Relaxed structures: R-3m Sr2NBr(0001) on R-3m Sr2NI(0001)

2 cells of Sr2NBr(0001) on 2 of Sr2NI(0001), with [11-20] along [11-20]; the film is strained by +2.0% and +2.0% in the plane and −1.1% along its normal. The learned potential PET-MAD placed the film on the substrate, for up to three pairs of terminations. DFT then relaxed up to 6 Å on each side of the interface, with the rest of the substrate held and the rest of the film rigid, and the same atoms of each slab alone.

The interface (6 Br, 6 I, 12 N and 24 Sr atoms), relaxed in r2SCAN+rVV10:
48
Lattice="-2.0014 3.4665 0 -6.0041 -3.4665 0 0 0 57.6" pbc="T T F"
I -2.035 1.138 6.619
Sr -3.959 0.024 9.049
Sr -0.059 -0.034 8.978
N -5.987 -1.145 10.318
N -2.022 -1.164 10.361
Sr -6.017 1.146 11.633
Sr -1.988 1.163 11.659
I -4.003 0 14.172
I 0 0 14.172
Sr -6.004 -1.155 16.714
Sr -2.001 -1.155 16.714
N -4.003 -2.311 18.028
N -2.001 1.156 18.028
Sr -4.003 0 19.343
Sr 0 0 19.343
I -6.004 -1.155 21.884
I -2.001 -1.155 21.884
Sr -6.013 1.148 24.4
Sr -1.995 1.157 24.414
N -8.001 -0.001 25.728
N -4.009 -0.006 25.714
Sr -5.978 -1.144 27.045
Sr -4.021 2.297 27.002
I -2.008 1.143 29.442
Br -5.995 1.15 29.442
Sr -5.97 -1.148 31.837
Sr -4.018 2.291 31.875
N -7.993 -0.005 33.167
N -4.007 -0.01 33.173
Sr -6.003 1.141 34.488
Sr -1.982 1.152 34.467
Br -5.995 -1.169 36.757
Br -3.994 2.298 36.757
Sr -7.997 -0.013 39.04
Sr -3.994 -0.013 39.04
N -5.995 1.142 40.358
N -1.992 1.142 40.358
Sr -5.995 -1.169 41.675
Sr -3.994 2.298 41.675
Br -7.997 -0.013 43.958
Br -3.994 -0.013 43.958
Sr -5.982 1.153 46.231
Sr -2.013 1.131 46.26
N -6.011 -1.172 47.514
N -3.974 2.315 47.571
Sr -7.944 0.016 48.827
Sr -4.066 -0.049 48.928
Br -6.054 1.117 50.981

The strained slab of R-3m Sr2NBr(0001) alone (6 Br, 6 N and 12 Sr atoms), relaxed in r2SCAN+rVV10:
24
Lattice="-2.0014 3.4665 0 -6.0041 -3.4665 0 0 0 34.56" pbc="T T F"
Br -5.95 1.179 6.657
Sr -5.93 -1.124 8.711
Sr -4.048 2.264 8.81
N -3.984 -0.001 10.119
N -2.013 3.443 10.072
Sr -6.017 1.133 11.408
Sr -1.973 1.153 11.379
Br -5.995 -1.169 13.68
Br -3.994 2.298 13.68
Sr -7.997 -0.013 15.963
Sr -3.994 -0.013 15.963
N -5.995 1.142 17.28
N -1.992 1.142 17.28
Sr -5.995 -1.169 18.597
Sr -3.994 2.298 18.597
Br -7.997 -0.013 20.88
Br -3.994 -0.013 20.88
Sr -2.013 1.131 23.183
Sr -5.982 1.153 23.154
N -6.011 -1.172 24.437
N -3.974 2.315 24.494
Sr -7.944 0.016 25.749
Sr -4.066 -0.049 25.851
Br -6.054 1.117 27.903
